Relaxed structures: In0.125Ga0.875As/GaAs0.5625P0.4375 on GaAs(001)

Each layer is strained to the substrate's lattice, and an alloy is one quasirandom cell.

A superlattice of the two layers (As39Ga44In4P9), relaxed in r2SCAN:
96
Lattice="7.9917 0 0 0 7.9917 0 0 0 33.6752" pbc="T T T"
Ga 0.015 4.025 0.732
Ga 3.987 4.057 0.711
Ga 3.969 7.932 0.734
In 0.031 7.976 0.763
As 5.992 4.099 2.101
As 2.007 4.007 2.18
As 5.894 7.887 2.191
As 2.1 7.987 2.294
Ga 2.03 2.025 3.647
In 5.975 2.02 3.63
Ga 2.014 5.972 3.66
Ga 5.978 5.972 3.653
As 0.091 2 5.121
As 3.998 5.974 5.088
As 7.991 5.989 5.061
As 3.914 2.009 5.165
Ga 0.015 4.006 6.507
Ga 3.985 4.008 6.519
Ga 0.015 7.979 6.504
Ga 3.983 7.973 6.516
As 5.996 0 7.919
As 2.01 4.007 7.919
As 5.985 3.994 7.9
As 1.997 7.98 7.938
Ga 2.013 2.011 9.327
Ga 5.978 2.012 9.328
Ga 2.011 5.981 9.323
Ga 5.976 5.979 9.324
As 0.002 2.087 10.698
As 0.011 5.908 10.676
As 3.993 1.996 10.778
As 3.978 5.993 10.757
Ga 0.025 4.013 12.181
Ga 3.976 4.007 12.187
In 0.019 7.981 12.194
Ga 3.976 7.978 12.189
As 5.998 4.082 13.547
As 5.897 7.903 13.645
As 2.091 0.006 13.727
As 1.999 3.99 13.654
Ga 2.013 2.006 15.119
In 5.986 2.025 15.101
Ga 2.017 5.984 15.095
Ga 5.972 5.967 15.081
As 3.999 5.975 16.526
As 7.986 6 16.484
As 0.089 1.99 16.605
As 3.912 2.007 16.62
Ga 0.021 4.031 17.936
Ga 3.974 4.013 17.966
Ga 4.018 7.967 17.962
Ga 7.969 7.955 17.97
As 5.997 4.006 19.314
P 5.988 7.977 19.299
As 1.995 4.027 19.379
As 2.003 7.959 19.361
Ga 5.994 1.948 20.645
Ga 1.997 1.992 20.731
Ga 5.957 6.039 20.688
Ga 2.042 5.999 20.803
As 4.025 1.99 22.089
As 7.962 1.988 22.094
P 4.035 6.002 22.088
As 7.959 6.002 22.105
Ga 4.057 4.049 23.442
Ga 7.935 -0.001 23.503
Ga 7.93 3.996 23.493
Ga 4.051 7.94 23.452
As 2.012 4.011 24.82
P 5.978 4.009 24.834
As 2.01 7.977 24.816
P 5.979 7.979 24.832
Ga 5.945 1.996 26.121
Ga 2.049 1.988 26.194
Ga 1.996 6.004 26.242
Ga 5.992 5.997 26.167
P 4.022 1.983 27.501
As 7.968 1.991 27.518
P 4.018 6.009 27.504
P 7.967 6.003 27.52
Ga 4.051 0 28.841
Ga 4.011 3.996 28.768
Ga 7.973 4.048 28.859
Ga 7.932 7.943 28.894
As 2.036 4.005 30.184
As 5.951 4.01 30.225
As 2.014 7.987 30.216
P 5.972 7.978 30.252
Ga 2.018 2.014 31.593
Ga 5.969 1.967 31.578
Ga 2.073 5.983 31.605
Ga 5.915 6.025 31.621
As 7.988 2.083 32.945
As 0.015 5.918 32.901
As 3.996 1.989 33.037
P 3.976 6.004 33.014
